Relaxed structures from a DFT study of antisite disorder in TiSi (Pnma); long-range order parameter 0.90, where 1 is ordered and 0 random

They can include metastable forms, forms that only their symmetry keeps from distorting, and reference structures, such as a clean host or a free molecule. Many lattices were held, and may come from another functional. Learned potentials proposed many of the starting structures, and made any amorphous part.

A periodic cell (96 Si and 96 Ti atoms), relaxed in PBEsol with the lattice free:
192
Lattice="-12.9318 -0.0005 -0.0377 -0.0006 -14.6057 -0.0035 0.0427 0.0036 14.9706" pbc="T T T"
Ti -11.841 -10.04 0.539
Ti -5.328 -6.269 0.535
Ti -5.345 -13.744 0.618
Ti -5.36 -10.128 0.622
Ti -11.829 -6.403 0.611
Ti -11.849 -2.884 0.566
Ti -5.342 -2.668 0.613
Ti -11.64 -13.705 0.727
Si -3.564 -11.934 0.703
Si -9.956 -11.79 0.669
Si -10.008 -8.214 0.682
Si -9.982 -4.605 0.653
Si -3.545 -4.484 0.674
Si -3.488 -0.909 0.653
Ti -3.507 -8.132 0.893
Ti -9.963 -0.961 0.858
Si -6.747 -11.901 1.747
Si -0.254 -11.924 1.73
Si -6.629 -8.195 1.676
Si -0.428 -8.213 1.696
Ti -8.532 -6.384 1.744
Si -6.725 -4.538 1.701
Si -6.885 -0.909 1.721
Ti -2.05 -13.749 1.81
Ti -8.577 -13.583 1.842
Ti -2.117 -10.169 1.822
Ti -8.522 -10.012 1.773
Ti -2.022 -6.188 1.778
Ti -8.547 -2.863 1.813
Ti -2.031 -2.738 1.789
Si -0.173 -0.937 1.756
Si -0.183 -4.571 1.984
Ti -10.851 -11.852 3.094
Ti -4.408 -11.894 3.119
Si -12.675 -10.045 3.122
Ti -10.861 -8.249 3.069
Ti -10.814 -4.594 3.107
Ti -4.378 -4.559 3.083
Ti -4.344 -0.926 3.083
Si -12.663 -13.677 3.206
Si -6.181 -13.744 3.197
Si -6.272 -10.067 3.211
Si -12.636 -6.465 3.209
Si -6.29 -6.371 3.192
Si -12.622 -2.72 3.235
Si -6.184 -2.701 3.172
Ti -4.492 -8.219 3.311
Ti -10.875 -0.866 3.258
Si -9.423 -13.665 4.241
Si -2.95 -13.709 4.223
Si -9.339 -10.029 4.191
Si -9.299 -6.458 4.184
Si -2.922 -6.396 4.204
Ti -7.625 -4.51 4.244
Si -9.422 -2.733 4.223
Si -2.905 -2.745 4.205
Ti -7.594 -11.917 4.301
Ti -1.147 -11.864 4.32
Si -2.981 -10.064 4.251
Ti -1.163 -8.261 4.31
Ti -1.125 -0.904 4.336
Ti -1.09 -4.571 4.389
Ti -7.596 -0.907 4.45
Si -7.229 -8.263 4.681
Ti -11.789 -10.076 5.527
Ti -5.255 -2.789 5.541
Ti -11.798 -13.664 5.579
Ti -5.33 -13.749 5.616
Ti -5.332 -10.047 5.62
Si -9.976 -8.236 5.618
Ti -11.793 -6.416 5.591
Ti -5.305 -6.431 5.553
Si -9.97 -4.604 5.635
Ti -11.779 -2.735 5.608
Si -9.882 -11.881 5.708
Si -3.545 -11.897 5.688
Si -3.465 -8.224 5.733
Si -3.468 -4.582 5.652
Si -10.029 -0.927 5.678
Si -3.498 -0.935 5.694
Si -6.678 -4.528 6.574
Si -0.285 -11.884 6.712
Ti -8.474 -9.989 6.738
Si -0.267 -8.233 6.738
Ti -8.568 -2.756 6.747
Ti -2.089 -13.697 6.803
Si -6.83 -11.934 6.75
Ti -2.096 -10.086 6.815
Ti -8.512 -6.403 6.79
Ti -2.038 -6.369 6.792
Si -0.209 -4.564 6.807
Ti -2.061 -2.733 6.812
Si -0.269 -0.885 6.75
Si -6.632 -8.193 6.909
Si -8.416 -14.424 6.968
Si -6.536 -1.246 6.962
Ti -10.795 -8.476 7.976
Ti -4.232 -4.543 8.043
Ti -10.797 -4.351 8.041
Ti -4.347 -11.87 8.1
Ti -10.834 -11.841 8.077
Si -12.678 -10.09 8.107
Ti -4.339 -8.168 8.135
Si -6.084 -6.247 8.123
Ti -10.762 -0.867 8.089
Ti -4.337 -0.943 8.147
Si -12.619 -13.676 8.153
Si -6.104 -13.707 8.193
Si -6.139 -10.068 8.195
Si -12.627 -2.656 8.172
Ti -12.473 -6.425 8.296
Ti -6.667 -3.343 8.752
Si -9.792 -6.475 9.039
Si -2.921 -13.679 9.205
Si -9.378 -13.619 9.21
Si -9.308 -10.069 9.177
Si -2.951 -10.039 9.234
Si -2.804 -6.364 9.193
Si -9.234 -2.717 9.218
Si -2.898 -2.703 9.236
Ti -7.525 -11.867 9.337
Ti -1.141 -11.859 9.267
Ti -1.138 -8.3 9.303
Ti -7.604 -8.133 9.278
Ti -1.068 -4.47 9.326
Ti -7.582 -0.784 9.335
Ti -1.079 -0.871 9.377
Si -7.761 -5.432 9.566
Ti -11.757 -10.033 10.491
Ti -5.306 -6.316 10.55
Ti -5.288 -13.672 10.602
Ti -11.728 -13.644 10.556
Ti -5.3 -10.016 10.597
Si -9.95 -8.255 10.644
Ti -11.754 -2.676 10.587
Si -9.931 -11.827 10.651
Si -3.503 -11.846 10.687
Si -3.486 -8.176 10.673
Si -9.964 -4.52 10.656
Si -3.434 -4.544 10.672
Ti -5.163 -2.635 10.734
Si -9.941 -0.868 10.672
Si -3.443 -0.853 10.694
Ti -11.733 -6.357 10.772
Si -0.199 -11.879 11.604
Si -6.718 -4.469 11.65
Ti -2.062 -13.66 11.739
Si -6.705 -11.848 11.737
Si -6.712 -8.186 11.7
Si -0.264 -8.219 11.721
Si -0.278 -4.526 11.739
Si -6.721 -0.866 11.736
Ti -8.543 -13.645 11.798
Ti -2.069 -10.054 11.839
Ti -8.507 -10.027 11.784
Ti -8.57 -6.392 11.764
Ti -2.054 -6.386 11.774
Ti -8.523 -2.674 11.796
Ti -2.017 -2.642 11.775
Si -0.178 -0.738 11.886
Ti -10.721 -11.827 13.016
Si -12.561 -10.085 13.042
Ti -10.844 -8.194 13.05
Ti -4.378 -11.925 13.084
Ti -4.351 -8.09 13.068
Si -6.18 -6.329 13.116
Ti -10.815 -4.603 13.051
Ti -4.374 -4.522 13.061
Si -12.648 -2.736 13.14
Ti -4.338 -0.868 13.103
Ti -10.826 -0.832 13.134
Si -6.176 -13.683 13.201
Si -6.115 -10.008 13.167
Si -12.762 -6.385 13.224
Si -6.153 -2.7 13.202
Ti -0.122 -13.192 13.694
Si -9.4 -13.665 14.244
Si -2.745 -13.637 14.184
Si -9.362 -9.994 14.177
Si -3.18 -9.965 14.219
Ti -1.159 -8.352 14.243
Si -9.393 -6.406 14.182
Si -2.851 -6.327 14.211
Si -2.867 -2.75 14.171
Si -9.437 -2.744 14.187
Ti -7.553 -11.825 14.301
Ti -7.546 -8.184 14.283
Ti -7.585 -4.556 14.261
Ti -7.61 -0.905 14.28
Ti -1.1 -0.984 14.351
Si -1.186 -11.113 14.553
Si -0.818 -4.555 14.757

A periodic cell (96 Si and 96 Ti atoms), relaxed in PBEsol with the lattice free:
192
Lattice="-12.8973 0.0036 0.061 0.0491 -10.9759 -10.011 -0.0434 -10.942 9.9746" pbc="T T T"
Ti -6.267 -12.374 -8.613
Si -0.214 -11.874 -8.254
Ti -2.076 -10.152 -8.155
Ti -8.463 -10.133 -8.122
Si -6.184 -10.188 -6.864
Si -12.581 -13.699 -6.755
Ti -10.755 -11.909 -6.826
Ti -4.306 -11.855 -6.763
Ti -4.364 -8.258 -6.822
Ti -10.776 -8.235 -6.792
Si -12.551 -10.06 -6.728
Si -6.203 -13.649 -6.54
Si -2.793 -13.593 -5.786
Ti -1.103 -15.556 -5.744
Ti -1.057 -11.832 -5.668
Si -9.378 -10.073 -5.704
Si -2.883 -10.041 -5.725
Ti -7.554 -8.306 -5.652
Si -9.348 -6.399 -5.692
Si -2.88 -6.437 -5.749
Si -9.367 -13.725 -5.622
Ti -7.59 -11.868 -5.57
Ti -1.066 -8.23 -5.643
Ti -7.557 -15.53 -5.526
Si -3.367 -15.472 -4.571
Ti -5.3 -10.062 -4.36
Ti -11.743 -13.692 -4.343
Ti -11.7 -10.017 -4.311
Si -3.467 -8.251 -4.27
Ti -11.726 -6.409 -4.314
Ti -5.245 -6.445 -4.324
Si -9.977 -15.539 -4.186
Ti -5.196 -13.736 -4.221
Si -9.959 -11.88 -4.232
Si -3.464 -11.852 -4.236
Si -9.81 -8.209 -4.198
Ti -5.197 -17.237 -4.082
Si -0.229 -15.533 -3.327
Si -0.226 -11.862 -3.287
Si -0.24 -4.572 -3.271
Ti -2.076 -17.287 -3.209
Ti -2.045 -13.706 -3.191
Si -6.675 -11.905 -3.168
Si -6.808 -8.207 -3.232
Si -0.217 -8.243 -3.228
Ti -2.021 -6.445 -3.178
Si -6.889 -4.74 -3.217
Si -6.748 -15.473 -3.107
Ti -8.56 -13.675 -3.058
Ti -8.511 -10.126 -3.128
Ti -2.047 -10.044 -3.139
Ti -8.545 -17.303 -3.049
Si -8.916 -6.351 -2.692
Si -3.904 -15.537 -2.357
Ti -4.316 -8.255 -1.858
Ti -4.343 -4.686 -1.89
Si -6.162 -2.824 -1.9
Ti -4.394 -19.176 -1.794
Ti -10.816 -19.147 -1.811
Si -12.66 -17.352 -1.75
Ti -10.848 -15.534 -1.779
Si -12.598 -13.724 -1.781
Ti -10.783 -11.868 -1.815
Ti -4.353 -11.766 -1.824
Si -6.182 -10.013 -1.767
Ti -10.758 -8.188 -1.796
Si -6.158 -6.465 -1.753
Ti -10.784 -4.599 -1.797
Si -6.063 -13.709 -1.678
Si -12.575 -10.067 -1.703
Si -12.601 -6.397 -1.73
Si -12.578 -2.743 -1.739
Si -6.109 -17.256 -1.635
Ti -1.343 -15.526 -0.917
Ti -1.21 -12.002 -0.861
Si -3.059 -17.383 -0.766
Si -3.176 -13.736 -0.825
Si -2.871 -6.426 -0.783
Si -2.97 -2.738 -0.816
Ti -7.689 -0.897 -0.77
Si -9.401 -20.971 -0.72
Si -3.014 -21.022 -0.675
Ti -1.181 -19.191 -0.677
Si -9.424 -13.68 -0.652
Si -9.36 -10.028 -0.705
Si -2.875 -10.046 -0.722
Ti -1.086 -8.234 -0.655
Ti -1.105 -4.558 -0.695
Si -9.412 -2.77 -0.685
Ti -7.607 -19.135 -0.61
Si -9.416 -17.321 -0.646
Ti -7.65 -15.482 -0.575
Ti -7.567 -11.858 -0.633
Ti -7.605 -8.193 -0.623
Ti -7.64 -4.612 -0.646
Ti -1.108 -0.917 -0.635
Si -9.459 -6.391 -0.46
Si -5.337 -3.459 0.227
Ti -5.314 -6.292 0.637
Ti -11.747 -21.01 0.676
Ti -5.309 -20.855 0.674
Ti -11.752 -17.567 0.655
Ti -5.323 -17.409 0.739
Si -3.574 -15.572 0.69
Ti -5.304 -13.661 0.716
Ti -11.803 -13.35 0.664
Si -3.371 -11.88 0.747
Ti -5.293 -10.065 0.655
Ti -11.683 -10.023 0.723
Si -3.488 -8.188 0.702
Ti -11.783 -6.438 0.725
Si -3.317 -4.606 0.672
Ti -11.781 -2.706 0.68
Si -9.904 -19.213 0.792
Si -3.458 -19.164 0.783
Si -10.184 -15.479 0.815
Si -9.886 -11.808 0.787
Si -9.943 -8.24 0.842
Si -10.013 -4.537 0.84
Si -3.756 -1.008 0.767
Si -9.93 -0.918 0.762
Ti -0.04 -15.485 1.406
Ti -0.834 -11.489 1.637
Si -0.271 -4.559 1.732
Si -6.792 -19.17 1.812
Si -0.339 -19.234 1.756
Ti -2.052 -17.303 1.812
Si -6.741 -15.521 1.779
Ti -2.125 -13.876 1.789
Si -6.733 -11.867 1.779
Si -0.388 -8.355 1.79
Si -6.662 -8.157 1.832
Ti -2.05 -6.409 1.821
Ti -2.045 -2.677 1.789
Ti -8.578 -17.297 1.881
Ti -8.555 -13.703 1.888
Ti -8.499 -10.011 1.906
Si -6.776 -4.47 1.885
Ti -8.514 -6.363 1.961
Ti -8.65 -2.737 2.002
Si -2.627 -9.936 2.215
Ti -4.297 -4.198 2.953
Ti -4.368 -15.55 3.139
Si -12.731 -13.57 3.135
Ti -4.351 -11.862 3.14
Ti -4.315 -8.397 3.139
Si -12.63 -17.332 3.187
Ti -10.859 -15.479 3.241
Si -6.176 -13.693 3.227
Ti -10.84 -11.79 3.168
Si -6.205 -10.057 3.248
Ti -10.817 -8.17 3.227
Si -12.635 -6.4 3.237
Ti -10.834 -4.549 3.239
Si -6.206 -17.353 3.274
Si -12.598 -10.022 3.377
Ti -5.842 -6.292 3.354
Si -3.121 -6.376 4.115
Si -2.926 -13.727 4.232
Ti -7.633 -15.482 4.321
Ti -1.096 -15.524 4.267
Si -9.454 -13.65 4.284
Ti -7.662 -11.868 4.297
Si -9.394 -9.986 4.322
Ti -1.204 -8.165 4.337
Ti -1.169 -11.839 4.408
Ti -7.564 -8.172 4.4
Si -9.38 -6.366 4.353
Si -2.992 -10.054 4.512
Ti -5.312 -13.987 5.595
Si -3.444 -15.586 5.701
Ti -11.784 -13.657 5.651
Si -3.707 -11.953 5.668
Ti -11.758 -10.001 5.748
Ti -5.307 -9.778 5.673
Ti -11.816 -6.418 5.675
Si -9.909 -15.486 5.778
Si -9.958 -11.825 5.754
Si -9.948 -8.185 5.812
Si -3.487 -8.138 5.804
Ti -6.337 -11.851 6.63
Ti -2.099 -13.675 6.796
Si -0.29 -11.848 6.766
Si -0.369 -8.217 6.76
Ti -8.507 -13.593 6.87
Ti -2.167 -10.103 6.931
Ti -8.507 -10.048 6.899
Si -6.776 -8.106 6.895
Si -4.094 -11.78 7.961
Ti -10.836 -11.845 8.174
Si -12.656 -10.02 8.294
Si -6.21 -10.003 8.272

A periodic cell (96 Si and 96 Ti atoms), relaxed in PBEsol with the lattice free:
192
Lattice="6.414 -11.0316 0.0211 12.8146 7.3462 -0.0675 -0.0452 -0.0573 14.971" pbc="T T T"
Si 9.485 -4.624 0.477
Ti 7.514 -10.145 0.647
Si 9.424 -1.025 0.568
Ti 13.947 0.908 0.611
Ti 13.909 4.583 0.574
Ti 7.583 -6.428 0.698
Si 2.893 -4.578 0.726
Ti 7.621 -2.815 0.656
Ti 13.945 -2.772 0.679
Si 2.892 -0.946 0.724
Si 15.808 -0.882 0.737
Ti 7.534 0.814 0.67
Si 9.26 2.724 0.699
Si 9.307 -8.347 0.763
Ti 13.979 -6.412 0.752
Si 15.886 -4.576 0.81
Si 12.481 -0.941 1.705
Si 6.118 2.718 1.741
Si 12.531 2.73 1.702
Si 12.386 6.428 1.657
Si 6.035 -8.297 1.77
Si 6.152 -4.584 1.777
Si 12.549 -4.628 1.814
Ti 10.712 -2.847 1.826
Si 6.123 -0.986 1.765
Ti 4.312 0.866 1.831
Ti 10.705 0.921 1.766
Ti 10.714 4.483 1.785
Ti 10.726 -6.489 1.861
Ti 4.347 -6.349 1.858
Ti 4.309 -2.777 1.856
Si 16.713 -2.697 2.254
Si 8.877 -4.706 2.693
Ti 8.482 -0.88 3.038
Ti 2.037 -0.936 3.128
Ti 14.856 -0.946 3.126
Ti 8.45 2.72 3.092
Ti 14.86 2.747 3.078
Si 13.046 4.598 3.131
Si 6.614 -10.166 3.195
Ti 8.414 -8.389 3.159
Si 13.073 -6.463 3.25
Si 6.731 -6.44 3.233
Ti 14.865 -4.566 3.164
Si 6.774 -2.804 3.215
Si 13.036 -2.764 3.228
Si 6.631 0.89 3.192
Si 13.053 0.896 3.155
Si 9.76 -6.487 4.242
Si 9.726 -2.819 4.16
Si 3.48 0.871 4.248
Si 9.876 0.916 4.185
Si 16.269 0.906 4.199
Si 9.826 4.59 4.18
Ti 5.188 -8.328 4.312
Ti 5.236 -4.603 4.338
Ti 11.625 -4.63 4.312
Si 3.444 -2.771 4.261
Ti 5.256 -0.971 4.323
Ti 11.618 -0.949 4.271
Ti 5.226 2.749 4.313
Ti 11.654 2.761 4.271
Ti 11.596 6.435 4.256
Si 16.16 -2.775 4.468
Ti 7.491 -10.119 5.597
Ti 7.482 -2.79 5.635
Si 9.287 -0.93 5.587
Ti 7.485 0.868 5.561
Ti 13.891 0.929 5.553
Si 9.266 2.746 5.611
Ti 13.878 4.59 5.569
Si 9.31 -8.341 5.72
Ti 7.497 -6.507 5.663
Ti 13.867 -6.414 5.652
Si 2.874 -4.6 5.719
Si 9.267 -4.643 5.741
Ti 13.86 -2.791 5.667
Si 2.879 -0.939 5.712
Si 15.656 -0.886 5.724
Si 15.663 -4.64 5.77
Si 6.075 -8.277 6.748
Si 6.093 -4.65 6.748
Si 12.404 -4.61 6.745
Ti 10.68 -2.734 6.681
Si 12.477 -0.912 6.682
Ti 10.673 0.905 6.737
Si 6.125 2.695 6.726
Si 12.493 2.738 6.687
Ti 10.707 4.573 6.676
Si 12.492 6.46 6.673
Ti 10.672 -6.509 6.816
Ti 4.29 -2.784 6.825
Si 6.125 -0.94 6.772
Ti 4.328 0.88 6.831
Ti 4.285 -6.439 6.853
Ti 17.082 -2.753 6.872
Ti 8.51 -1.203 7.974
Ti 8.549 3.047 8.016
Ti 8.51 -8.244 8.147
Ti 8.449 -4.642 8.146
Ti 2.016 -0.959 8.121
Ti 14.817 -0.951 8.112
Si 13.075 0.882 8.099
Ti 14.819 2.772 8.064
Si 6.748 -10.038 8.18
Si 6.677 -6.468 8.248
Si 12.943 -6.474 8.207
Ti 14.743 -4.563 8.181
Si 6.622 -2.833 8.181
Si 12.913 -2.738 8.213
Ti 7.027 0.911 8.231
Si 12.913 4.6 8.184
Si 9.682 0.858 9.03
Si 9.972 -2.879 9.124
Si 3.454 -2.772 9.241
Si 3.46 0.853 9.232
Si 16.249 0.915 9.183
Ti 10.159 4.74 9.246
Ti 11.753 6.706 9.243
Ti 5.224 -8.277 9.343
Ti 5.251 -4.631 9.342
Si 16.184 -2.771 9.299
Ti 5.283 -0.963 9.325
Ti 11.609 -0.852 9.311
Ti 5.27 2.624 9.292
Ti 11.664 2.557 9.252
Si 9.998 -6.332 9.396
Si 12.243 -4.716 9.664
Si 9.396 2.709 10.398
Si 9.134 -0.954 10.456
Ti 13.923 0.992 10.495
Ti 13.843 4.59 10.549
Ti 7.479 -10.167 10.646
Ti 13.949 -6.633 10.628
Ti 7.506 -2.894 10.564
Ti 13.885 -2.854 10.641
Si 9.328 -8.338 10.685
Ti 7.609 -6.421 10.665
Si 2.888 -4.58 10.695
Si 2.868 -0.967 10.699
Si 15.631 -0.893 10.666
Ti 7.53 0.897 10.746
Ti 15.897 -4.683 10.941
Ti 10.168 -4.311 11.076
Si 6.121 -8.282 11.736
Si 12.756 -0.812 11.656
Ti 10.676 0.84 11.7
Si 6.084 2.598 11.734
Si 12.537 2.691 11.682
Si 12.273 6.377 11.663
Ti 4.282 -6.453 11.83
Si 6.107 -4.66 11.758
Ti 4.296 -2.812 11.837
Ti 17.07 -2.61 11.836
Si 10.763 -1.9 11.779
Si 6.118 -1.028 11.762
Ti 4.293 0.808 11.838
Ti 10.828 -6.686 11.925
Ti 10.671 4.251 11.916
Si 12.609 -4.785 11.974
Si 8.698 2.589 12.571
Ti 8.511 -1.069 13.003
Ti 14.873 2.76 13.04
Ti 8.436 -8.408 13.122
Ti 8.413 -4.854 13.12
Ti 2.004 -0.973 13.101
Si 13.038 4.552 13.118
Si 6.594 -10.186 13.217
Si 6.636 -6.525 13.233
Si 6.73 -2.869 13.215
Ti 14.823 -0.997 13.154
Si 6.744 0.813 13.223
Si 13.125 0.959 13.163
Si 13.345 -6.732 13.256
Ti 14.756 -4.499 13.344
Si 12.849 -2.785 13.329
Ti 10.196 -2.968 13.895
Si 9.688 0.909 14.146
Si 3.444 -2.806 14.248
Ti 11.644 -0.736 14.219
Si 3.438 0.803 14.242
Si 16.237 0.893 14.182
Si 9.673 4.504 14.206
Ti 11.567 6.306 14.201
Ti 5.231 -8.275 14.316
Si 9.852 -6.654 14.26
Ti 5.241 -4.652 14.341
Si 16.31 -2.77 14.278
Ti 5.253 -1.033 14.318
Ti 5.233 2.608 14.321
Ti 11.621 2.724 14.267
Ti 11.793 -5.008 14.392
